Relaxed point defects in Sn2Bi2Te5 (P-3m1)

Each is one defect in a periodic cell, named by the atoms that it adds and removes. Nearby atoms may have rearranged, and its site needn't be the most stable one. Unless it was free, the lattice is the bulk crystal's, which may come from another functional.

Bi in place of one Sn atom (Bi33Sn31Te80, charge +1), relaxed in r2SCAN+rVV10:
144
Lattice="17.7201 0 0 8.8601 15.3461 0 0 0 17.7618" pbc="T T T"
Te 17.718 0.001 0.003
Te 2.213 3.836 0.002
Te 15.504 3.837 0.001
Te 8.86 7.671 -0.001
Bi 17.713 2.55 1.843
Sn 4.442 2.555 1.855
Sn 8.854 2.553 1.861
Sn 13.262 2.554 1.861
Sn 6.638 6.391 1.867
Sn 11.066 6.39 1.868
Sn 15.487 6.405 1.86
Sn 19.938 6.406 1.859
Sn 8.853 10.224 1.867
Sn 13.284 10.227 1.862
Sn 17.714 10.23 1.857
Sn 22.143 10.226 1.86
Sn 11.079 14.046 1.865
Sn 24.348 14.041 1.856
Sn 15.502 14.062 1.857
Sn 19.927 14.061 1.857
Te 2.221 1.287 3.684
Te 6.647 1.288 3.692
Te 11.078 1.286 3.693
Te 15.506 1.283 3.679
Te 4.431 5.125 3.69
Te 8.861 5.122 3.692
Te 13.292 5.123 3.691
Te 17.725 5.121 3.68
Te 6.645 8.96 3.691
Te 11.08 8.962 3.691
Te 15.511 8.962 3.694
Te 19.936 8.962 3.693
Te 8.862 12.794 3.691
Te 13.295 12.799 3.694
Te 17.722 12.799 3.692
Te 22.149 12.796 3.695
Bi 8.842 0.014 5.73
Bi 17.705 0.004 5.744
Bi 6.628 3.848 5.738
Bi 11.055 3.845 5.74
Bi 15.486 3.84 5.745
Bi 19.92 3.843 5.747
Bi 8.844 7.679 5.74
Bi 13.27 7.676 5.739
Bi 22.139 7.677 5.738
Bi 11.056 11.511 5.738
Bi 15.484 11.508 5.73
Bi 19.926 11.508 5.727
Bi 24.352 11.511 5.739
Bi 17.704 7.705 5.769
Bi 13.303 15.337 5.77
Bi 22.106 15.336 5.769
Te 4.429 2.566 7.431
Te 8.852 2.565 7.428
Te 13.281 2.564 7.431
Te 17.714 2.564 7.431
Te 6.642 6.403 7.429
Te 11.07 6.401 7.43
Te 15.499 6.399 7.43
Te 19.934 6.402 7.431
Te 8.856 10.237 7.429
Te 13.287 10.237 7.427
Te 17.715 10.244 7.436
Te 22.144 10.238 7.426
Te 11.073 14.071 7.43
Te 15.512 14.065 7.437
Te 19.921 14.067 7.436
Te 24.358 14.072 7.429
Te 2.22 1.271 10.329
Te 6.649 1.271 10.329
Te 11.08 1.271 10.33
Te 15.509 1.271 10.329
Te 4.437 5.109 10.33
Te 8.864 5.108 10.327
Te 13.293 5.108 10.33
Te 17.726 5.107 10.329
Te 6.646 8.946 10.326
Te 11.082 8.946 10.328
Te 15.511 8.946 10.33
Te 19.938 8.945 10.33
Te 8.865 12.78 10.331
Te 13.296 12.78 10.329
Te 17.726 12.779 10.335
Te 22.153 12.779 10.33
Bi 2.231 3.828 12.012
Bi 6.662 3.822 12.012
Bi 11.093 3.823 12.013
Bi 15.525 3.828 12.012
Bi 4.438 7.668 12.013
Bi 8.876 7.667 11.989
Bi 13.314 7.669 12.012
Bi 17.737 7.667 12.014
Bi 6.656 11.505 12.012
Bi 11.097 11.507 12.013
Bi 15.52 11.503 12.024
Bi 19.952 11.501 12.025
Bi 8.877 15.341 12.012
Bi 13.308 15.338 12.013
Bi 17.737 15.34 12.021
Bi 22.167 15.336 12.014
Te 8.859 2.55 14.066
Te 13.286 2.549 14.065
Te 17.718 2.549 14.062
Te 4.43 2.55 14.067
Te 6.644 6.384 14.07
Te 11.069 6.387 14.071
Te 15.501 6.383 14.068
Te 19.934 6.383 14.068
Te 8.859 10.222 14.073
Te 13.284 10.219 14.068
Te 17.718 10.221 14.065
Te 22.152 10.218 14.068
Te 11.071 14.056 14.068
Te 15.503 14.058 14.065
Te 19.932 14.057 14.065
Te 24.364 14.057 14.068
Sn 2.234 1.276 15.868
Sn 6.655 1.278 15.894
Sn 11.08 1.277 15.893
Sn 15.504 1.274 15.868
Sn 4.47 5.135 15.86
Sn 8.867 5.117 15.897
Sn 13.264 5.134 15.859
Sn 17.726 5.128 15.868
Sn 6.651 8.953 15.898
Sn 11.083 8.956 15.901
Sn 15.514 8.958 15.893
Sn 19.939 8.959 15.894
Sn 8.869 12.753 15.858
Sn 13.302 12.79 15.893
Sn 17.727 12.791 15.893
Sn 22.152 12.791 15.892
Te 4.43 -0.001 17.759
Te 8.86 -0.001 17.76
Te 13.29 -0.001 17.759
Te 6.642 3.836 17.759
Te 11.076 3.837 17.759
Te 4.43 7.671 17.757
Te 13.29 7.669 17.758
Te 17.72 7.674 17.759
Te 6.648 11.508 17.754
Te 11.074 11.51 17.76
Te 15.505 11.509 17.76
Te 19.935 11.51 17.76

Bi in place of one Te atom (Bi33Sn32Te79, charge -1), relaxed in r2SCAN+rVV10:
144
Lattice="17.7201 0 0 8.8601 15.3461 0 0 0 17.7618" pbc="T T T"
Te 0 0 0.003
Te 4.427 0 0.001
Te 8.859 0 -0.001
Te 13.293 0.001 0.003
Te 15.506 3.836 0.002
Te 19.932 3.835 0.002
Te 13.3 7.675 -0.001
Te 17.719 7.669 0.004
Te 15.505 11.51 -0.002
Sn 4.403 2.561 1.901
Sn 8.851 2.564 1.865
Sn 13.296 2.561 1.903
Sn 17.71 2.554 1.893
Sn 6.625 6.383 1.895
Sn 11.086 6.381 1.898
Sn 15.499 6.372 1.904
Sn 19.925 6.374 1.902
Sn 8.852 10.245 1.898
Sn 13.275 10.222 1.868
Sn 17.712 10.223 1.867
Sn 22.149 10.224 1.866
Sn 11.05 14.074 1.902
Sn 15.492 14.066 1.867
Sn 19.929 14.067 1.865
Sn 24.37 14.074 1.903
Te 2.211 1.288 3.702
Te 6.646 1.286 3.691
Te 11.074 1.286 3.691
Te 15.513 1.287 3.702
Te 4.464 5.138 3.666
Te 8.865 5.123 3.691
Te 13.264 5.134 3.668
Te 17.724 5.117 3.707
Te 6.641 8.962 3.692
Te 11.077 8.963 3.691
Te 15.511 8.959 3.693
Te 19.935 8.961 3.693
Te 8.863 12.756 3.662
Te 13.293 12.799 3.693
Te 17.722 12.797 3.682
Te 22.149 12.799 3.691
Bi 4.406 0.008 5.747
Bi 8.842 0.007 5.745
Bi 13.281 0.012 5.745
Bi 6.619 3.839 5.739
Bi 11.072 3.841 5.737
Bi 8.843 7.676 5.734
Bi 13.281 7.666 5.737
Bi 17.704 7.671 5.749
Bi 22.127 7.667 5.738
Bi 11.052 11.521 5.74
Bi 15.485 11.514 5.744
Bi 19.918 11.516 5.745
Bi 24.356 11.528 5.737
Bi 17.706 0.108 5.894
Bi 15.584 3.791 5.889
Bi 19.831 3.794 5.884
Te 4.435 2.559 7.441
Te 8.858 2.568 7.421
Te 13.279 2.559 7.441
Te 6.642 6.4 7.423
Te 11.072 6.4 7.423
Te 15.5 6.411 7.447
Te 19.931 6.409 7.447
Te 8.855 10.236 7.424
Te 13.281 10.231 7.422
Te 17.715 10.236 7.43
Te 22.153 10.236 7.418
Te 11.08 14.067 7.445
Te 15.5 14.072 7.43
Te 19.934 14.074 7.429
Te 24.35 14.07 7.445
Bi 17.715 2.564 7.762
Te 2.22 1.272 10.334
Te 6.653 1.269 10.339
Te 11.069 1.269 10.338
Te 15.499 1.269 10.337
Te 4.438 5.111 10.339
Te 8.863 5.108 10.335
Te 13.286 5.11 10.338
Te 17.722 5.122 10.337
Te 6.649 8.944 10.336
Te 11.073 8.944 10.336
Te 15.502 8.954 10.337
Te 19.942 8.953 10.336
Te 8.862 12.778 10.34
Te 13.295 12.777 10.339
Te 17.72 12.779 10.347
Te 22.15 12.778 10.336
Bi 2.234 3.836 12.024
Bi 6.668 3.832 12.032
Bi 11.083 3.83 12.032
Bi 15.516 3.835 12.024
Bi 4.449 7.673 12.031
Bi 8.875 7.665 12.031
Bi 13.299 7.672 12.032
Bi 17.735 7.695 12.029
Bi 6.657 11.496 12.032
Bi 11.091 11.497 12.032
Bi 15.514 11.503 12.038
Bi 19.952 11.503 12.034
Bi 8.873 15.336 12.025
Bi 13.321 15.332 12.03
Bi 17.734 15.343 12.037
Bi 22.147 15.328 12.031
Te 4.422 2.548 14.066
Te 8.858 2.546 14.07
Te 13.292 2.548 14.066
Te 17.716 2.549 14.065
Te 6.636 6.379 14.062
Te 11.075 6.38 14.063
Te 15.503 6.382 14.066
Te 19.927 6.383 14.064
Te 8.856 10.222 14.064
Te 13.286 10.22 14.071
Te 17.717 10.22 14.075
Te 22.146 10.222 14.072
Te 11.068 14.059 14.065
Te 15.497 14.062 14.077
Te 19.935 14.059 14.074
Te 24.364 14.061 14.064
Sn 2.221 1.282 15.905
Sn 6.645 1.291 15.91
Sn 11.086 1.289 15.91
Sn 15.511 1.282 15.905
Sn 4.438 5.122 15.905
Sn 8.863 5.131 15.924
Sn 13.292 5.121 15.907
Sn 17.726 5.119 15.904
Sn 6.664 8.946 15.925
Sn 11.068 8.946 15.926
Sn 15.507 8.947 15.911
Sn 19.945 8.946 15.909
Sn 8.866 12.785 15.906
Sn 13.285 12.791 15.91
Sn 17.726 12.792 15.9
Sn 22.166 12.793 15.91
Te 8.865 7.668 17.725
Te 6.638 3.832 17.758
Te 11.073 3.833 17.759
Te 22.145 7.673 17.76
Te 11.078 11.509 17.759
Te 19.932 11.51 17.76
Te 24.361 11.508 17.758

Sn in place of one Bi atom (Bi31Sn33Te80, charge -1), relaxed in r2SCAN+rVV10:
144
Lattice="17.7201 0 0 8.8601 15.3461 0 0 0 17.7618" pbc="T T T"
Te 4.431 0 0
Te 8.859 -0.001 0.005
Te 13.289 0 0.001
Te 2.216 3.837 0
Te 15.505 3.838 0
Te 13.292 7.673 0.004
Te 17.72 7.674 0.005
Te 22.147 7.673 0.004
Te 6.646 11.506 0.001
Te 11.076 11.507 0.002
Te 15.505 11.509 0.007
Te 19.935 11.51 0.007
Te 8.861 15.344 0.007
Sn 4.401 2.543 1.903
Sn 13.305 2.543 1.905
Sn 17.712 2.543 1.892
Sn 8.854 2.553 1.881
Sn 6.638 6.393 1.882
Sn 11.069 6.39 1.882
Sn 15.493 6.387 1.875
Sn 19.933 6.387 1.873
Sn 13.277 10.224 1.875
Sn 17.713 10.226 1.873
Sn 22.149 10.224 1.874
Sn 8.853 10.253 1.908
Sn 11.057 14.068 1.898
Sn 15.495 14.069 1.874
Sn 19.928 14.071 1.875
Sn 24.365 14.069 1.89
Te 2.226 1.291 3.68
Te 6.651 1.289 3.694
Te 11.076 1.288 3.695
Te 15.501 1.289 3.679
Te 4.434 5.127 3.696
Te 8.86 5.124 3.702
Te 13.291 5.127 3.695
Te 17.723 5.121 3.698
Te 6.647 8.959 3.697
Te 11.08 8.956 3.696
Te 15.508 8.959 3.695
Te 19.939 8.959 3.695
Te 8.864 12.782 3.677
Te 13.292 12.796 3.699
Te 17.723 12.798 3.694
Te 22.155 12.797 3.698
Bi 8.845 0.002 5.748
Bi 6.621 3.837 5.744
Bi 11.065 3.836 5.742
Bi 8.842 7.684 5.743
Bi 13.276 7.677 5.749
Bi 22.132 7.681 5.748
Bi 19.922 11.518 5.75
Sn 17.708 0.008 5.761
Bi 15.52 3.819 5.766
Bi 19.892 3.823 5.77
Bi 17.705 7.675 5.75
Bi 11.055 11.546 5.769
Bi 15.486 11.516 5.752
Bi 24.354 11.554 5.773
Bi 13.242 15.336 5.768
Bi 22.173 15.337 5.767
Te 4.419 2.558 7.436
Te 8.857 2.564 7.43
Te 13.294 2.56 7.436
Te 17.715 2.553 7.443
Te 6.642 6.401 7.43
Te 11.071 6.4 7.43
Te 15.505 6.396 7.434
Te 19.933 6.401 7.435
Te 8.856 10.243 7.437
Te 13.286 10.239 7.434
Te 17.719 10.236 7.432
Te 22.147 10.239 7.436
Te 11.057 14.078 7.441
Te 15.501 14.073 7.434
Te 19.935 14.071 7.433
Te 24.379 14.086 7.444
Te 2.22 1.272 10.334
Te 6.651 1.271 10.336
Te 11.077 1.271 10.336
Te 15.507 1.271 10.334
Te 4.434 5.109 10.335
Te 8.863 5.107 10.332
Te 13.29 5.109 10.335
Te 17.725 5.118 10.335
Te 6.648 8.946 10.336
Te 11.078 8.944 10.336
Te 15.508 8.944 10.341
Te 19.938 8.945 10.341
Te 8.861 12.782 10.334
Te 13.298 12.779 10.333
Te 17.722 12.778 10.34
Te 22.149 12.781 10.333
Bi 2.231 3.835 12.024
Bi 6.665 3.833 12.031
Bi 11.084 3.832 12.033
Bi 15.521 3.836 12.021
Bi 4.447 7.666 12.031
Bi 8.875 7.662 12.031
Bi 13.302 7.666 12.034
Bi 17.734 7.666 12.033
Bi 6.656 11.502 12.024
Bi 11.094 11.503 12.022
Bi 15.517 11.506 12.032
Bi 19.953 11.505 12.031
Bi 8.876 15.34 12.022
Bi 13.311 15.338 12.024
Bi 17.735 15.341 12.034
Bi 22.161 15.338 12.024
Te 4.423 2.545 14.069
Te 8.855 2.545 14.068
Te 13.29 2.546 14.069
Te 17.717 2.547 14.073
Te 6.641 6.383 14.066
Te 11.07 6.383 14.067
Te 15.499 6.382 14.076
Te 19.935 6.384 14.076
Te 8.857 10.222 14.069
Te 13.281 10.22 14.076
Te 17.716 10.225 14.085
Te 22.151 10.221 14.075
Te 11.071 14.056 14.073
Te 15.501 14.059 14.079
Te 19.934 14.059 14.078
Te 24.364 14.057 14.074
Sn 2.224 1.284 15.907
Sn 6.646 1.293 15.917
Sn 11.082 1.293 15.913
Sn 15.509 1.283 15.908
Sn 4.443 5.112 15.914
Sn 8.864 5.119 15.931
Sn 13.287 5.111 15.916
Sn 17.726 5.115 15.91
Sn 6.66 8.952 15.914
Sn 11.07 8.952 15.917
Sn 15.51 8.955 15.902
Sn 19.943 8.956 15.902
Sn 8.866 12.787 15.908
Sn 13.292 12.793 15.912
Sn 17.726 12.793 15.905
Sn 22.16 12.794 15.911
Te 6.649 3.838 17.758
Te 11.073 3.838 17.756
Te 8.859 7.668 17.756
